Relaxed structures from a DFT study of B at the Σ11 (113)[1-10] symmetric tilt grain boundary in fcc Ir

They can include metastable forms and reference structures, such as a clean host or a free molecule. Learned potentials proposed many of the starting structures, and made any amorphous part.

A bicrystal and its third vector (BIr154), relaxed in r2SCAN:
155
Lattice="9.5158 -4.5086 0.0002 0 9.0173 -0.0002 0.0003 -0.0004 25.8051" pbc="T T T"
Ir 7.479 -2.274 0
Ir 0.681 2.236 0
Ir 3.398 2.236 0
Ir 6.117 2.234 0
Ir 8.837 2.235 0
Ir 2.04 6.744 0
Ir 4.758 6.743 0
Ir 2.04 0.207 1.291
Ir 4.758 0.207 1.291
Ir 7.478 0.207 1.29
Ir 0.681 4.716 1.291
Ir 3.399 4.716 1.291
Ir 6.118 4.716 1.291
Ir 8.837 4.716 1.291
Ir 6.119 -1.835 2.34
Ir 8.837 -1.835 2.341
Ir 2.04 2.674 2.341
Ir 4.758 2.674 2.341
Ir 7.477 2.674 2.339
Ir 0.68 7.183 2.341
Ir 3.4 7.183 2.341
Ir 0.68 0.624 3.557
Ir 3.399 0.624 3.557
Ir 6.119 0.623 3.554
Ir 8.837 0.624 3.555
Ir 2.04 5.132 3.558
Ir 4.758 5.132 3.555
Ir 7.476 5.132 3.554
Ir 4.759 -1.435 4.695
Ir 7.479 -1.435 4.696
Ir 0.68 3.074 4.697
Ir 3.399 3.074 4.697
Ir 6.117 3.073 4.696
Ir 8.836 3.074 4.695
Ir 2.04 7.582 4.694
Ir 8.837 -3.48 5.865
Ir 2.04 1.028 5.863
Ir 4.758 1.029 5.865
Ir 7.477 1.028 5.863
Ir 0.68 5.538 5.865
Ir 3.4 5.538 5.865
Ir 6.119 5.537 5.863
Ir 3.401 -1.024 7.017
Ir 6.123 -1.023 7.009
Ir 8.838 -1.021 7.019
Ir 2.04 3.485 7.019
Ir 4.758 3.487 7.019
Ir 7.472 3.486 7.009
Ir 0.678 7.993 7.017
Ir 7.475 -3.067 8.186
Ir 0.68 1.438 8.188
Ir 3.4 1.438 8.188
Ir 6.121 1.441 8.186
Ir 8.835 1.44 8.187
Ir 2.04 5.946 8.186
Ir 4.761 5.948 8.187
Ir 2.04 -0.625 9.308
Ir 4.768 -0.615 9.312
Ir 7.477 -0.616 9.33
Ir 0.679 3.889 9.333
Ir 3.401 3.889 9.333
Ir 6.119 3.892 9.33
Ir 8.828 3.893 9.312
Ir 8.819 -2.663 10.529
Ir 4.777 1.845 10.529
Ir 2.04 1.856 10.503
Ir 0.676 6.341 10.535
Ir 3.403 6.341 10.535
Ir 6.12 -2.664 10.55
Ir 7.476 1.845 10.55
Ir 0.646 -0.245 11.589
Ir 3.434 -0.245 11.59
Ir 6.117 -0.197 11.603
Ir 8.831 -0.193 11.6
Ir 2.04 4.327 11.598
Ir 4.765 4.316 11.6
Ir 7.479 4.311 11.602
Ir 4.771 -2.241 12.902
Ir 7.485 -2.23 12.902
B 2.04 0.728 12.904
Ir 0.641 2.327 12.902
Ir 3.44 2.327 12.902
Ir 6.112 2.279 12.902
Ir 8.826 2.267 12.902
Ir 2.04 6.738 12.902
Ir 0.646 -0.247 14.215
Ir 3.435 -0.247 14.215
Ir 6.117 -0.198 14.202
Ir 8.831 -0.194 14.205
Ir 2.041 4.326 14.206
Ir 4.766 4.315 14.205
Ir 7.48 4.31 14.202
Ir 6.12 -2.665 15.254
Ir 8.819 -2.664 15.276
Ir 4.777 1.845 15.276
Ir 7.476 1.844 15.254
Ir 2.04 1.855 15.301
Ir 0.677 6.34 15.269
Ir 3.404 6.34 15.269
Ir 2.04 -0.625 16.496
Ir 4.768 -0.616 16.493
Ir 7.478 -0.617 16.475
Ir 0.679 3.889 16.472
Ir 3.402 3.889 16.472
Ir 6.119 3.892 16.475
Ir 8.828 3.893 16.493
Ir 7.476 -3.068 17.618
Ir 0.681 1.438 17.616
Ir 3.4 1.438 17.617
Ir 6.121 1.44 17.618
Ir 8.835 1.439 17.618
Ir 2.04 5.945 17.619
Ir 4.761 5.947 17.618
Ir 3.402 -1.025 18.788
Ir 6.124 -1.024 18.795
Ir 8.838 -1.022 18.785
Ir 2.04 3.484 18.785
Ir 4.758 3.486 18.785
Ir 7.473 3.485 18.795
Ir 0.679 7.992 18.787
Ir 8.838 -3.481 19.94
Ir 2.04 1.028 19.941
Ir 4.759 1.028 19.939
Ir 7.478 1.028 19.941
Ir 0.681 5.537 19.939
Ir 3.4 5.537 19.939
Ir 6.119 5.536 19.941
Ir 4.76 -1.436 21.109
Ir 7.479 -1.436 21.109
Ir 0.681 3.073 21.108
Ir 3.4 3.073 21.108
Ir 6.118 3.073 21.109
Ir 8.837 3.073 21.109
Ir 2.041 7.581 21.11
Ir 0.681 0.623 22.247
Ir 3.4 0.623 22.247
Ir 8.838 0.623 22.249
Ir 2.04 5.131 22.247
Ir 4.759 5.131 22.249
Ir 6.12 0.622 22.25
Ir 7.477 5.131 22.25
Ir 6.119 -1.836 23.465
Ir 8.838 -1.835 23.464
Ir 2.04 2.673 23.463
Ir 4.759 2.673 23.464
Ir 7.478 2.673 23.465
Ir 0.681 7.182 23.463
Ir 3.4 7.182 23.463
Ir 2.04 0.206 24.513
Ir 4.759 0.206 24.513
Ir 7.478 0.206 24.514
Ir 0.681 4.716 24.513
Ir 3.399 4.716 24.513
Ir 6.118 4.715 24.514
Ir 8.838 4.715 24.513

A bicrystal and its third vector (BIr66), relaxed in r2SCAN:
67
Lattice="4.0782 -4.5086 0.0003 4.0782 4.5086 -0.0002 0.0003 -0.0015 25.8678" pbc="T T T"
Ir 4.759 -2.28 0.001
Ir 3.4 2.229 0.001
Ir 6.118 2.23 0.001
Ir 2.041 0.204 1.292
Ir 4.76 0.205 1.292
Ir 7.478 0.204 1.291
Ir 3.4 -1.837 2.343
Ir 6.119 -1.837 2.343
Ir 4.76 2.671 2.343
Ir 0.681 0.62 3.556
Ir 3.4 0.62 3.556
Ir 6.119 0.62 3.556
Ir 2.041 -1.438 4.695
Ir 4.758 -1.437 4.696
Ir 3.401 3.071 4.696
Ir 3.401 -3.481 5.868
Ir 2.041 1.026 5.865
Ir 4.759 1.028 5.868
Ir 3.401 -1.024 7.019
Ir 6.119 -1.025 7.004
Ir 4.759 3.485 7.019
Ir 4.762 -3.072 8.193
Ir 3.397 1.436 8.192
Ir 6.119 1.439 8.187
Ir 2.041 -0.622 9.318
Ir 4.766 -0.616 9.32
Ir 7.472 -0.616 9.32
Ir 3.39 -2.67 10.53
Ir 4.769 1.838 10.53
Ir 2.041 1.863 10.512
Ir 0.652 -0.231 11.606
Ir 3.43 -0.231 11.606
Ir 6.119 -0.18 11.615
Ir 4.719 -2.194 12.934
B 2.041 0.721 12.936
Ir 6.119 2.234 12.934
Ir 3.441 2.315 12.933
Ir 0.651 -0.234 14.264
Ir 3.43 -0.234 14.264
Ir 6.119 -0.182 14.254
Ir 3.39 -2.673 15.339
Ir 4.769 1.836 15.339
Ir 2.041 1.861 15.356
Ir 4.766 -0.618 16.549
Ir 7.472 -0.619 16.549
Ir 2.04 -0.625 16.551
Ir 4.762 -3.075 17.676
Ir 3.397 1.434 17.676
Ir 6.119 1.437 17.681
Ir 3.401 -1.026 18.85
Ir 4.759 3.482 18.85
Ir 6.119 -1.027 18.865
Ir 3.401 -3.483 20.001
Ir 2.04 1.024 20.003
Ir 4.758 1.026 20.001
Ir 2.04 -1.44 21.174
Ir 4.758 -1.439 21.173
Ir 3.401 3.07 21.173
Ir 0.681 0.618 22.312
Ir 3.4 0.618 22.312
Ir 6.119 0.617 22.313
Ir 3.399 -1.84 23.526
Ir 6.119 -1.84 23.526
Ir 4.76 2.669 23.526
Ir 2.04 0.202 24.577
Ir 4.759 0.203 24.577
Ir 7.478 0.203 24.577

A bicrystal and its third vector (BIr22), relaxed in r2SCAN:
23
Lattice="2.7188 0 0 1.3594 4.5086 0.0001 0.0004 0.0007 26.1442" pbc="T T T"
Ir 0.68 2.234 0
Ir 2.041 0.213 1.293
Ir 2.04 2.678 2.345
Ir 0.681 0.626 3.554
Ir 3.399 3.079 4.699
Ir 2.04 1.033 5.872
Ir 2.04 3.489 7.01
Ir 0.68 1.432 8.195
Ir 3.399 3.889 9.31
Ir 2.04 1.867 10.487
Ir 2.039 4.285 11.66
B 2.039 0.65 13.071
Ir 3.398 2.28 13.074
Ir 2.04 4.286 14.486
Ir 2.04 1.867 15.658
Ir 3.399 3.889 16.835
Ir 0.68 1.433 17.951
Ir 2.039 3.49 19.136
Ir 2.039 1.035 20.274
Ir 3.399 3.079 21.446
Ir 0.68 0.627 22.591
Ir 2.039 2.679 23.8
Ir 2.039 0.214 24.853
